Relaxed structures: P42/mnm NiF2(100) on Fd-3m Si(110)

3 cells of NiF2(100) on 2 of Si(110), with [01-1] along [001]; the film is strained by +2.5% and −4.0% in the plane and +1.5% along its normal. The learned potential PET-MAD placed the film on the substrate, for up to three pairs of terminations. DFT then relaxed up to 6 Å on each side of the interface, with the rest of the substrate held and the rest of the film rigid, and the same atoms of each slab alone.

The interface (48 F, 4 H, 24 Ni and 48 Si atoms), relaxed in r2SCAN+rVV10:
124
Lattice="0 5.431 0 -7.6806 0 0 0 0 56" pbc="T T F"
H -7.673 2.223 6.872
H -3.832 2.223 6.872
H -5.749 4.58 6.872
H -1.909 4.58 6.872
Si -5.753 0.02 8.087
Si -1.913 0.02 8.087
Si -7.672 1.355 8.088
Si -3.832 1.355 8.088
Si -7.675 2.723 9.988
Si -3.835 2.723 9.988
Si -5.754 4.077 9.986
Si -1.914 4.077 9.986
Si -5.758 0.004 11.901
Si -1.918 0.004 11.901
Si -7.677 1.359 11.9
Si -3.836 1.359 11.9
Si -3.84 2.716 13.815
Si 0 2.716 13.815
Si -5.76 4.073 13.815
Si -1.92 4.073 13.815
Si -5.76 0 15.735
Si -1.92 0 15.735
Si -3.84 1.358 15.735
Si 0 1.358 15.735
Si -3.84 2.716 17.655
Si 0 2.716 17.655
Si -5.76 4.073 17.655
Si -1.92 4.073 17.655
Si -5.76 0 19.575
Si -1.92 0 19.575
Si -3.84 1.358 19.575
Si 0 1.358 19.575
Si -3.84 2.716 21.495
Si 0 2.716 21.495
Si -5.76 4.073 21.495
Si -1.92 4.073 21.495
Si -5.76 0 23.415
Si -1.92 0 23.415
Si -3.84 1.358 23.415
Si 0 1.358 23.415
Si -7.661 2.741 25.303
Si -1.935 4.045 25.313
Si -3.865 2.694 25.366
Si -5.752 4.107 25.38
Si -1.924 0.03 27.176
Si -0.001 1.363 27.184
Si -3.853 1.352 27.315
Si -5.783 5.41 27.375
Si -1.978 4.036 29.008
Si 0 2.758 29.057
Si -3.798 2.658 29.268
Si -5.724 4.042 29.325
F -0.236 1.597 30.259
F -2.124 5.067 30.365
F -5.634 1.876 31.233
Ni -3.733 1.962 31.523
Ni -6.064 3.76 31.613
Ni -0.831 0.322 31.746
F -1.831 1.889 32.383
F -4.229 3.725 32.424
F -6.807 5.397 32.564
F -1.686 4.593 33.083
F -4.216 0.98 33.226
F -6.902 2.795 33.202
Ni -6.083 1.113 33.996
Ni -1.026 2.896 33.977
Ni -3.533 4.721 33.981
F -0.264 1.225 34.823
F -2.814 3.058 34.835
F -5.348 4.87 34.864
F -2.8 0.339 35.478
F -5.366 2.161 35.481
F -0.261 3.955 35.47
Ni -0.997 0.188 36.335
Ni -3.558 1.999 36.335
Ni -6.118 3.809 36.335
F -6.887 0.006 37.24
F -1.767 1.816 37.24
F -4.327 3.626 37.24
F -4.326 0.913 37.775
F -6.886 2.723 37.775
F -1.766 4.533 37.775
Ni -6.118 1.093 38.678
Ni -0.997 2.903 38.678
Ni -3.558 4.714 38.678
F -0.228 1.274 39.583
F -2.788 3.084 39.583
F -5.348 4.895 39.583
F -2.79 0.368 40.119
F -5.35 2.179 40.119
F -0.23 3.989 40.119
Ni -0.997 0.188 41.022
Ni -3.558 1.999 41.022
Ni -6.118 3.809 41.022
F -6.887 0.006 41.927
F -1.767 1.816 41.927
F -4.327 3.626 41.927
F -4.326 0.913 42.462
F -6.886 2.723 42.462
F -1.766 4.533 42.462
Ni -6.118 1.093 43.366
Ni -0.997 2.903 43.366
Ni -3.558 4.714 43.366
F -0.239 1.261 44.238
F -2.799 3.071 44.238
F -5.359 4.881 44.238
F -2.803 0.347 44.823
F -5.364 2.158 44.823
F -0.243 3.968 44.823
Ni -0.994 0.19 45.688
Ni -3.555 2 45.688
Ni -6.115 3.81 45.688
F -6.851 0.051 46.54
F -1.73 1.862 46.54
F -4.29 3.672 46.54
F -4.259 1.006 47.216
F -6.82 2.816 47.216
F -1.699 4.626 47.216
Ni -6.153 1.041 48.049
Ni -1.033 2.851 48.049
Ni -3.593 4.661 48.049
F -0.108 1.442 48.986
F -2.669 3.252 48.986
F -5.229 5.062 48.986

The strained slab of P42/mnm NiF2(100) alone (48 F and 24 Ni atoms), relaxed in r2SCAN+rVV10:
72
Lattice="0 5.431 0 -7.6806 0 0 0 0 32" pbc="T T F"
F -2.862 0.797 6.88
F -5.422 2.609 6.881
F -0.301 4.42 6.88
Ni -1.172 0.473 7.785
Ni -3.732 2.283 7.784
Ni -6.292 4.095 7.785
F -6.995 0.386 8.621
F -1.874 2.196 8.62
F -4.434 4.006 8.621
F -4.45 1.27 9.293
F -7.01 3.081 9.294
F -1.889 4.891 9.294
Ni -6.273 1.407 10.137
Ni -1.154 3.216 10.137
Ni -3.713 5.027 10.137
F -0.405 1.559 11.007
F -2.965 3.37 11.007
F -5.526 5.179 11.006
F -2.966 0.653 11.616
F -5.526 2.464 11.615
F -0.406 4.274 11.615
Ni -1.16 0.492 12.485
Ni -3.72 2.302 12.485
Ni -6.28 4.112 12.485
F -7.05 0.309 13.389
F -1.93 2.119 13.389
F -4.49 3.93 13.389
F -4.489 1.216 13.924
F -7.049 3.026 13.924
F -1.928 4.837 13.924
Ni -6.28 1.396 14.828
Ni -1.16 3.207 14.828
Ni -3.72 5.017 14.828
F -0.391 1.577 15.733
F -2.951 3.388 15.733
F -5.511 5.198 15.733
F -2.953 0.671 16.268
F -5.513 2.482 16.268
F -0.393 4.292 16.268
Ni -1.16 0.492 17.172
Ni -3.72 2.302 17.172
Ni -6.28 4.112 17.172
F -7.05 0.309 18.077
F -1.93 2.119 18.077
F -4.49 3.93 18.077
F -4.489 1.216 18.611
F -7.049 3.026 18.611
F -1.928 4.837 18.611
Ni -6.28 1.396 19.515
Ni -1.16 3.207 19.515
Ni -3.72 5.017 19.515
F -0.402 1.564 20.388
F -2.962 3.374 20.388
F -5.522 5.184 20.388
F -2.966 0.651 20.973
F -5.526 2.461 20.973
F -0.406 4.271 20.973
Ni -1.157 0.493 21.837
Ni -3.717 2.303 21.837
Ni -6.277 4.113 21.837
F -7.013 0.355 22.69
F -1.893 2.165 22.69
F -4.453 3.975 22.69
F -4.422 1.309 23.365
F -6.982 3.119 23.365
F -1.862 4.93 23.365
Ni -6.316 1.344 24.198
Ni -1.196 3.154 24.198
Ni -3.756 4.964 24.198
F -0.271 1.745 25.136
F -2.832 3.555 25.136
F -5.392 5.365 25.136
